Relaxed surfaces of Bi4Te3 (R-3m)

Miller indices refer to the conventional cell with roughly a = 4.4 Å, c = 41.0 Å. A slab's termination, or an adsorbate's site, needn't be the most stable one. Unless it was free, the lattice is the bulk crystal's, which may come from another functional.

A (0001) slab (4 Bi and 3 Te atoms), relaxed in LDA with the first 3 atoms held:
7
Lattice="4.4077 0 0 -2.2039 3.8172 0 0 0 25.7855" pbc="T T F"
Te 2.204 1.272 10.885
Bi 0 0 12.844
Te 0 2.545 14.541
Te 0 0 7.251
Bi 0 2.545 8.9
Bi 2.204 1.272 16.876
Bi 0 0 18.508

A (10-17) slab (16 Bi and 12 Te atoms), relaxed in LDA:
28
Lattice="4.4077 0 0 -2.2039 16.3329 0 0 0 24.3383" pbc="T T F"
Te 2.205 3.428 7.27
Te 2.205 7.903 7.376
Bi 0 10.252 7.367
Bi 0.001 0.737 7.54
Bi 0.001 5.401 7.454
Te 2.205 12.317 7.561
Bi 0.001 14.998 7.741
Bi 2.204 7.712 10.315
Te 0.001 5.588 10.425
Te 0.001 10.056 10.414
Bi 0.001 0.913 10.542
Bi 2.204 2.975 10.628
Bi 2.205 12.364 10.636
Te 0 14.503 10.685
Bi 2.204 2.949 13.71
Te 2.204 7.755 13.654
Bi -0.001 9.893 13.702
Bi -0.001 5.012 13.796
Te -0.001 0.337 13.913
Te 2.203 12.202 13.925
Bi -0.001 14.545 14.023
Bi 2.203 7.26 16.598
Bi -0.001 5.188 16.798
Te -0.001 9.941 16.778
Bi -0.001 0.524 16.885
Bi 2.203 12.005 16.972
Te -0.001 14.355 16.962
Te 2.203 2.496 17.068

A (1 0 -1 10) slab (16 Bi and 12 Te atoms), relaxed in LDA with the first 10 atoms held:
28
Lattice="4.4077 0 0 0 18.6905 0 0 0 24.9662" pbc="T T F"
Te 2.204 4.91 10.895
Bi 0 2.801 11.118
Te 2.204 0.5 11.52
Bi 0 16.889 11.921
Te 2.204 14.78 12.144
Bi 0 12.182 12.822
Bi 2.204 10.107 13.013
Te 0 7.509 13.691
Bi 2.204 5.399 13.914
Te 0 3.098 14.316
Bi 0 6.863 7.41
Bi 2.204 4.865 7.864
Te 0 2.168 8.164
Bi 2.204 0.076 8.52
Te 0 16.519 8.878
Bi 2.204 14.145 9.157
Te 0 12.192 9.483
Bi 2.204 9.639 10.013
Bi 0 7.604 10.317
Bi 2.204 0.735 14.781
Te 0 17.356 15.025
Bi 2.204 14.771 15.248
Bi 0 12.785 15.782
Te 2.204 10.169 16.402
Bi 0 8.175 16.578
Te 2.204 5.736 16.921
Bi 0 3.492 17.352
Te 2.204 1.416 17.642

A (10-14) slab (32 Bi and 24 Te atoms), relaxed in LDA:
56
Lattice="8.8155 0 0 0 14.6061 0 0 0 28.7718" pbc="T T F"
Te 0 14.454 7.305
Bi 2.071 2.017 7.772
Bi 6.744 2.017 7.772
Te 0 4.042 8.196
Te 4.408 4.071 8.345
Bi 2.207 6.696 9.067
Bi 6.608 6.696 9.067
Bi 0 8.745 9.414
Bi 4.408 8.717 9.413
Te 2.205 11.421 9.736
Te 6.61 11.421 9.736
Bi 0 13.422 10.095
Bi 4.408 13.327 10.205
Te 2.192 1.239 10.71
Te 6.624 1.239 10.71
Bi 4.408 3.474 11.229
Bi 0 3.479 11.328
Te 2.203 5.582 11.846
Te 6.613 5.582 11.846
Bi 0 8.293 12.4
Bi 4.408 8.272 12.422
Bi 2.206 10.315 12.873
Bi 6.61 10.315 12.873
Te 4.408 12.96 13.195
Te 0 12.99 13.314
Bi 2.185 0.39 13.748
Bi 6.631 0.39 13.748
Te 0 2.659 14.305
Te 4.408 2.661 14.467
Bi 2.223 4.93 15.024
Bi 6.592 4.93 15.024
Te 4.408 6.936 15.458
Te 0 6.967 15.577
Bi 2.202 9.612 15.898
Bi 6.614 9.612 15.898
Bi 4.408 11.634 16.372
Bi 0 11.655 16.35
Te 2.205 14.345 16.926
Te 6.611 14.345 16.926
Bi 4.408 1.841 17.444
Bi 0 1.846 17.543
Te 2.216 4.082 18.062
Te 6.6 4.082 18.062
Bi 0 6.599 18.567
Bi 4.408 6.505 18.676
Te 2.202 8.506 19.036
Te 6.613 8.506 19.036
Bi 0 11.21 19.359
Bi 4.408 11.182 19.358
Bi 2.201 13.231 19.705
Bi 6.615 13.231 19.705
Te 0 1.249 20.427
Te 4.408 1.279 20.576
Bi 2.336 3.304 21
Bi 6.479 3.304 21
Te 4.408 5.473 21.466
